Relaxed structures: P63/mmc Ta4AlC3(0001) on P21/c Pt5Se4(001)

11 cells of Ta4AlC3(0001) on 3 of Pt5Se4(001), with [5-4-10] along [1-10]; the film is strained by +2.5% and −3.3% in the plane and +0.6% along its normal. The learned potential PET-MAD placed the film on the substrate, for up to three pairs of terminations. DFT then relaxed up to 6 Å on each side of the interface, with the rest of the substrate held and the rest of the film rigid, and the same atoms of each slab alone.

The interface (11 Al, 33 C, 45 Pt, 36 Se and 44 Ta atoms), relaxed in r2SCAN+rVV10:
169
Lattice="4.6365 6.6025 0 -9.2729 6.6025 0 0 0 40.32" pbc="T T F"
Pt -3.874 4.37 6.964
Pt 0.763 4.37 6.964
Se -7.114 6.333 6.966
Se -2.478 6.333 6.966
Se 2.159 6.333 6.966
Pt -3.874 10.973 6.964
Se -0.639 2.389 7.062
Se -5.275 8.992 7.062
Se -0.639 8.992 7.062
Pt -5.467 5.492 8.647
Pt -0.831 5.492 8.647
Pt 3.806 5.492 8.647
Pt -8.5 7.694 8.612
Pt -3.863 7.694 8.612
Pt 0.773 7.694 8.612
Pt -2.272 3.248 8.684
Pt -6.908 9.85 8.684
Pt -2.272 9.85 8.684
Se -4.024 4.181 10.198
Se 0.612 4.181 10.198
Se -6.805 6.825 10.197
Se -2.169 6.825 10.197
Se 2.468 6.825 10.197
Se -4.024 10.784 10.198
Pt -0.752 2.177 10.523
Pt -5.389 8.779 10.523
Pt -0.752 8.779 10.523
Pt -3.074 5.485 12.209
Pt 1.563 5.485 12.209
Pt -3.074 12.088 12.209
Se 0.176 0.87 12.52
Se -4.46 7.473 12.52
Se 0.176 7.473 12.52
Se -1.693 3.504 12.586
Se -6.33 10.106 12.586
Se -1.693 10.106 12.586
Pt -3.096 2.211 14.127
Pt 1.541 2.211 14.127
Pt -4.636 4.396 14.104
Pt 0 4.396 14.104
Pt -6.177 6.58 14.081
Pt -1.541 6.58 14.081
Pt 3.096 6.58 14.081
Pt -3.096 8.814 14.127
Pt -4.636 10.998 14.104
Se -2.943 5.288 15.622
Se 1.693 5.288 15.622
Se -2.943 11.89 15.622
Se -0.176 1.319 15.688
Se -4.813 7.922 15.688
Se -0.176 7.922 15.688
Pt -1.563 3.307 15.999
Pt -6.199 9.909 15.999
Pt -1.563 9.909 15.999
Pt -8.543 6.569 17.675
Pt -3.89 6.627 17.694
Pt 0.785 6.603 17.654
Se -2.463 1.994 18.015
Se -0.616 4.636 18.037
Se -2.465 8.594 17.992
Se -5.255 11.16 18.035
Se -5.264 4.632 18.07
Se -7.133 8.542 18.056
Pt -6.992 5.476 19.547
Pt 2.366 5.474 19.528
Pt -2.287 5.554 19.529
Pt -0.718 7.733 19.513
Pt -0.765 1.091 19.564
Pt -3.843 3.399 19.601
Pt 0.734 3.353 19.588
Pt -5.426 7.673 19.617
Pt -3.846 9.899 19.565
Se 0.793 6.582 21.035
Se -2.014 2.638 21.248
Se -8.733 6.247 21.195
Se -3.876 6.525 21.216
Se -2.085 9.118 21.346
Se -7.06 8.868 21.438
Pt -5.351 4.529 21.488
Pt -0.624 4.673 21.484
Pt -5.469 10.804 21.463
Ta 0.835 3.67 23.596
Ta -2.166 4.858 23.64
Ta 0.382 6.651 23.626
Ta -8.065 7.272 23.583
Ta -2.625 7.844 23.594
Ta -0.052 9.654 23.64
Ta -3.034 10.87 23.559
Ta -1.756 1.867 23.681
Ta 3.334 5.496 23.676
Ta -5.119 6.081 23.666
Ta -5.531 9.082 23.669
C -0.579 0.499 24.843
C -1.012 3.478 24.799
C -3.992 4.671 24.808
C 1.515 5.282 24.806
C -6.936 5.879 24.786
C -1.454 6.473 24.794
C -4.393 7.692 24.838
C 1.084 8.273 24.831
C -7.332 8.886 24.825
C -1.877 9.484 24.768
C -4.815 10.701 24.836
Ta 0.134 2.097 26.095
Ta -2.849 3.291 26.116
Ta 2.64 3.914 26.115
Ta -5.792 4.496 26.092
Ta -0.309 5.087 26.089
Ta -3.27 6.282 26.117
Ta 2.211 6.893 26.126
Ta -6.21 7.497 26.109
Ta -0.731 8.086 26.087
Ta -3.669 9.288 26.088
Ta -4.083 12.3 26.1
C -1.7 1.908 27.449
C 0.829 3.709 27.449
C -2.123 4.905 27.45
C -5.079 6.101 27.448
C 0.402 6.708 27.444
C -8.021 7.309 27.448
C -2.545 7.909 27.441
C -5.494 9.108 27.446
C -0.025 9.704 27.443
C -2.965 10.905 27.444
C 3.364 5.508 27.454
Ta -0.567 0.518 28.771
Ta -0.989 3.519 28.771
Ta -3.939 4.72 28.771
Ta 1.54 5.32 28.771
Ta -6.89 5.92 28.771
Ta -1.41 6.521 28.771
Ta -4.361 7.721 28.771
Ta 1.119 8.321 28.771
Ta -7.311 8.921 28.771
Ta -1.832 9.522 28.771
Ta -4.782 10.722 28.771
C 0.146 2.128 30.063
C -2.804 3.328 30.063
C 2.675 3.928 30.063
C -5.755 4.529 30.063
C -0.275 5.129 30.063
C -3.226 6.329 30.063
C 2.253 6.929 30.063
C -6.176 7.53 30.063
C -0.697 8.13 30.063
C -3.647 9.33 30.063
C -4.069 12.332 30.063
Ta -1.662 1.939 31.267
Ta 0.867 3.74 31.267
Ta -2.084 4.941 31.267
Ta 3.396 5.541 31.267
Ta -5.034 6.141 31.267
Ta 0.445 6.741 31.267
Ta -7.985 7.341 31.267
Ta -2.505 7.942 31.267
Ta -5.456 9.142 31.267
Ta 0.024 9.742 31.267
Ta -2.927 10.943 31.267
Al -0.529 0.556 33.467
Al -0.951 3.557 33.467
Al -3.901 4.757 33.467
Al 1.578 5.357 33.467
Al -6.852 5.958 33.467
Al -1.372 6.558 33.467
Al -4.323 7.758 33.467
Al 1.157 8.358 33.467
Al -7.273 8.959 33.467
Al -1.794 9.559 33.467
Al -4.744 10.759 33.467

The strained slab of P63/mmc Ta4AlC3(0001) alone (11 Al, 33 C and 44 Ta atoms), relaxed in r2SCAN+rVV10:
88
Lattice="4.6365 6.6025 0 -9.2729 6.6025 0 0 0 23.04" pbc="T T F"
Ta -1.703 1.891 6.625
Ta 0.826 3.691 6.625
Ta -2.125 4.892 6.625
Ta 3.355 5.492 6.625
Ta -5.075 6.092 6.625
Ta 0.405 6.693 6.625
Ta -8.025 7.293 6.625
Ta -2.546 7.893 6.625
Ta -5.496 9.094 6.625
Ta -0.017 9.694 6.625
Ta -2.968 10.894 6.625
C -0.563 0.502 7.78
C -0.984 3.503 7.78
C -3.935 4.704 7.78
C 1.545 5.304 7.78
C -6.885 5.904 7.78
C -1.406 6.505 7.78
C -4.356 7.705 7.78
C 1.123 8.305 7.78
C -7.307 8.905 7.78
C -1.827 9.506 7.78
C -4.778 10.706 7.78
Ta 0.152 2.115 9.079
Ta -2.799 3.315 9.079
Ta 2.681 3.915 9.079
Ta -5.749 4.516 9.079
Ta -0.27 5.116 9.079
Ta -3.22 6.316 9.079
Ta 2.259 6.916 9.079
Ta -6.171 7.517 9.079
Ta -0.691 8.117 9.079
Ta -3.642 9.317 9.079
Ta -4.063 12.319 9.079
C -1.659 1.93 10.426
C 0.87 3.73 10.426
C -2.08 4.931 10.426
C 3.399 5.531 10.426
C -5.031 6.131 10.426
C 0.449 6.731 10.426
C -7.981 7.332 10.426
C -2.502 7.932 10.426
C -5.452 9.132 10.426
C 0.027 9.732 10.426
C -2.923 10.933 10.426
Ta -0.52 0.542 11.746
Ta -0.941 3.543 11.746
Ta -3.892 4.743 11.746
Ta 1.588 5.343 11.746
Ta -6.842 5.944 11.746
Ta -1.363 6.544 11.746
Ta -4.313 7.744 11.746
Ta 1.166 8.344 11.746
Ta -7.264 8.945 11.746
Ta -1.784 9.545 11.746
Ta -4.735 10.745 11.746
C 0.193 2.151 13.038
C -2.757 3.351 13.038
C 2.722 3.952 13.038
C -5.708 4.552 13.038
C -0.228 5.152 13.038
C -3.179 6.353 13.038
C 2.301 6.953 13.038
C -6.129 7.553 13.038
C -0.65 8.153 13.038
C -3.6 9.354 13.038
C -4.022 12.355 13.038
Ta -1.615 1.963 14.242
Ta 0.914 3.763 14.242
Ta -2.036 4.964 14.242
Ta 3.443 5.564 14.242
Ta -4.987 6.164 14.242
Ta 0.493 6.764 14.242
Ta -7.937 7.365 14.242
Ta -2.458 7.965 14.242
Ta -5.408 9.165 14.242
Ta 0.071 9.766 14.242
Ta -2.879 10.966 14.242
Al -0.482 0.579 16.442
Al -0.903 3.58 16.442
Al -3.854 4.78 16.442
Al 1.626 5.381 16.442
Al -6.804 5.981 16.442
Al -1.325 6.581 16.442
Al -4.275 7.782 16.442
Al 1.204 8.382 16.442
Al -7.226 8.982 16.442
Al -1.746 9.582 16.442
Al -4.697 10.783 16.442

The interface (11 Al, 33 C, 45 Pt, 36 Se and 44 Ta atoms), relaxed in r2SCAN+rVV10:
169
Lattice="4.6365 6.6025 0 -9.2729 6.6025 0 0 0 40.32" pbc="T T F"
Pt -3.874 4.37 7.04
Pt 0.763 4.37 7.04
Se -7.114 6.333 7.043
Se -2.478 6.333 7.043
Se 2.159 6.333 7.043
Pt -3.874 10.973 7.04
Se -0.639 2.389 7.138
Se -5.275 8.992 7.138
Se -0.639 8.992 7.138
Pt -5.467 5.492 8.723
Pt -0.831 5.492 8.723
Pt 3.806 5.492 8.723
Pt -8.5 7.694 8.688
Pt -3.863 7.694 8.688
Pt 0.773 7.694 8.688
Pt -2.272 3.248 8.76
Pt -6.908 9.85 8.76
Pt -2.272 9.85 8.76
Se -4.024 4.181 10.274
Se 0.612 4.181 10.274
Se -6.805 6.825 10.273
Se -2.169 6.825 10.273
Se 2.468 6.825 10.273
Se -4.024 10.784 10.274
Pt -0.752 2.177 10.599
Pt -5.389 8.779 10.599
Pt -0.752 8.779 10.599
Pt -3.074 5.485 12.285
Pt 1.563 5.485 12.285
Pt -3.074 12.088 12.285
Se 0.176 0.87 12.596
Se -4.46 7.473 12.596
Se 0.176 7.473 12.596
Se -1.693 3.504 12.662
Se -6.33 10.106 12.662
Se -1.693 10.106 12.662
Pt -3.096 2.211 14.203
Pt 1.541 2.211 14.203
Pt -4.636 4.396 14.18
Pt 0 4.396 14.18
Pt -6.177 6.58 14.157
Pt -1.541 6.58 14.157
Pt 3.096 6.58 14.157
Pt -3.096 8.814 14.203
Pt -4.636 10.998 14.18
Se -2.943 5.288 15.698
Se 1.693 5.288 15.698
Se -2.943 11.89 15.698
Se -0.176 1.319 15.764
Se -4.813 7.922 15.764
Se -0.176 7.922 15.764
Pt -1.563 3.307 16.075
Pt -6.199 9.909 16.075
Pt -1.563 9.909 16.075
Pt -8.529 6.621 17.76
Pt -3.934 6.553 17.762
Pt 0.769 6.655 17.776
Se -2.51 8.533 18.027
Se -2.494 2.072 18.129
Se -7.169 8.644 18.072
Se -5.243 11.217 18.102
Se -5.294 4.557 18.171
Se -0.648 4.681 18.159
Pt -0.706 1.188 19.649
Pt 2.416 5.567 19.62
Pt -5.467 7.697 19.614
Pt -0.792 7.729 19.609
Pt -3.865 9.932 19.617
Pt 0.788 3.489 19.723
Pt -6.969 5.514 19.653
Pt -2.348 5.541 19.686
Pt -3.903 3.388 19.822
Se 0.796 6.648 21.11
Se -4.107 6.422 21.187
Se -8.576 6.479 21.201
Se -1.942 2.63 21.338
Se -2.224 8.986 21.3
Se -6.803 9.127 21.325
Pt -5.253 11.043 21.595
Pt -5.565 4.447 21.743
Pt -0.617 4.708 21.7
Al -3.21 10.956 23.435
Al -1.844 1.873 23.65
Al 0.702 3.657 23.57
Al -2.169 4.952 23.619
Al 3.247 5.511 23.638
Al -5.197 6.118 23.587
Al 0.198 6.57 23.559
Al -8.063 7.296 23.598
Al -2.647 7.9 23.568
Al -5.6 9.343 23.58
Al 0.008 9.742 23.598
Ta -6.304 7.495 25.75
Ta -0.83 8.081 25.738
Ta -3.771 9.297 25.745
Ta 0.012 2.076 25.759
Ta -2.93 3.289 25.78
Ta 2.527 3.886 25.803
Ta -5.895 4.476 25.788
Ta -0.405 5.081 25.837
Ta -3.364 6.282 25.762
Ta 2.105 6.871 25.764
Ta -4.196 12.287 25.783
C -1.127 3.46 27.005
C -4.085 4.674 26.986
C 1.406 5.276 27.008
C -7.02 5.881 26.979
C -1.554 6.479 26.992
C 3.924 7.072 26.986
C -4.496 7.681 26.974
C 0.976 8.272 26.985
C -7.455 8.866 26.991
C -1.971 9.468 26.981
C -4.917 10.672 26.992
Ta -1.838 1.862 28.265
Ta 0.689 3.659 28.278
Ta -2.272 4.867 28.274
Ta 3.215 5.468 28.271
Ta -5.214 6.066 28.262
Ta 0.266 6.668 28.276
Ta -8.157 7.263 28.263
Ta -2.681 7.867 28.257
Ta -5.629 9.065 28.265
Ta -0.155 9.667 28.263
Ta -3.104 10.867 28.268
C -0.028 2.051 29.599
C -2.978 3.251 29.599
C 2.501 3.851 29.599
C -5.929 4.452 29.599
C -0.449 5.052 29.599
C -3.4 6.252 29.599
C 2.08 6.853 29.599
C -6.35 7.453 29.599
C -0.871 8.053 29.599
C -3.821 9.254 29.599
C -4.243 12.255 29.599
Ta -1.177 3.43 30.926
Ta -4.127 4.63 30.926
Ta 1.352 5.23 30.926
Ta -7.078 5.83 30.926
Ta -1.598 6.431 30.926
Ta 3.881 7.031 30.926
Ta -4.549 7.631 30.926
Ta 0.931 8.231 30.926
Ta -7.499 8.832 30.926
Ta -2.02 9.432 30.926
Ta -4.97 10.632 30.926
C -1.886 1.822 32.215
C 0.643 3.622 32.215
C -2.308 4.823 32.215
C 3.172 5.423 32.215
C -5.258 6.023 32.215
C 0.221 6.623 32.215
C -8.209 7.224 32.215
C -2.729 7.824 32.215
C -5.68 9.024 32.215
C -0.2 9.625 32.215
C -3.151 10.825 32.215
Ta -0.067 2.012 33.426
Ta -3.018 3.212 33.426
Ta 2.462 3.813 33.426
Ta -5.968 4.413 33.426
Ta -0.489 5.013 33.426
Ta -3.439 6.214 33.426
Ta 2.04 6.814 33.426
Ta -6.39 7.414 33.426
Ta -0.91 8.014 33.426
Ta -3.861 9.215 33.426
Ta -4.282 12.216 33.426

The strained slab of P63/mmc Ta4AlC3(0001) alone (11 Al, 33 C and 44 Ta atoms), relaxed in r2SCAN+rVV10:
88
Lattice="4.6365 6.6025 0 -9.2729 6.6025 0 0 0 23.04" pbc="T T F"
Al -1.821 1.892 6.537
Al 0.708 3.692 6.537
Al -2.242 4.892 6.537
Al 3.237 5.492 6.537
Al -5.192 6.093 6.537
Al 0.287 6.693 6.537
Al -8.144 7.294 6.537
Al -2.664 7.893 6.537
Al -5.615 9.094 6.537
Al -0.135 9.694 6.537
Al -3.086 10.895 6.537
Ta -0.004 2.073 8.789
Ta -2.954 3.273 8.789
Ta 2.525 3.874 8.789
Ta -5.905 4.474 8.789
Ta -0.425 5.074 8.789
Ta -3.376 6.275 8.789
Ta 2.104 6.875 8.789
Ta -6.326 7.475 8.789
Ta -0.847 8.075 8.789
Ta -3.797 9.276 8.789
Ta -4.219 12.277 8.789
C -1.145 3.461 9.997
C -4.095 4.661 9.997
C 1.384 5.261 9.997
C -7.046 5.862 9.997
C -1.566 6.462 9.997
C 3.913 7.062 9.997
C -4.517 7.662 9.997
C 0.963 8.263 9.997
C -7.467 8.863 9.997
C -1.988 9.463 9.997
C -4.938 10.664 9.997
Ta -1.859 1.848 11.281
Ta 0.67 3.649 11.281
Ta -2.281 4.85 11.281
Ta 3.199 5.45 11.281
Ta -5.231 6.05 11.281
Ta 0.248 6.65 11.281
Ta -8.182 7.25 11.281
Ta -2.702 7.851 11.281
Ta -5.653 9.051 11.281
Ta -0.173 9.651 11.281
Ta -3.124 10.852 11.281
C -0.046 2.038 12.613
C -2.996 3.239 12.613
C 2.483 3.839 12.613
C -5.947 4.439 12.613
C -0.467 5.04 12.613
C -3.418 6.24 12.613
C 2.062 6.84 12.613
C -6.368 7.441 12.613
C -0.889 8.041 12.613
C -3.839 9.241 12.613
C -4.261 12.242 12.613
Ta -1.195 3.417 13.94
Ta -4.145 4.618 13.94
Ta 1.334 5.218 13.94
Ta -7.096 5.818 13.94
Ta -1.616 6.418 13.94
Ta 3.863 7.019 13.94
Ta -4.567 7.619 13.94
Ta 0.913 8.219 13.94
Ta -7.517 8.819 13.94
Ta -2.038 9.42 13.94
Ta -4.988 10.62 13.94
C -1.904 1.809 15.229
C 0.625 3.61 15.229
C -2.326 4.811 15.229
C 3.154 5.411 15.229
C -5.276 6.011 15.229
C 0.203 6.611 15.229
C -8.227 7.212 15.229
C -2.747 7.812 15.229
C -5.698 9.012 15.229
C -0.218 9.612 15.229
C -3.169 10.813 15.229
Ta -0.085 2 16.44
Ta -3.036 3.2 16.44
Ta 2.444 3.8 16.44
Ta -5.986 4.401 16.44
Ta -0.507 5.001 16.44
Ta -3.457 6.201 16.44
Ta 2.022 6.801 16.44
Ta -6.408 7.402 16.44
Ta -0.928 8.002 16.44
Ta -3.879 9.202 16.44
Ta -4.3 12.204 16.44
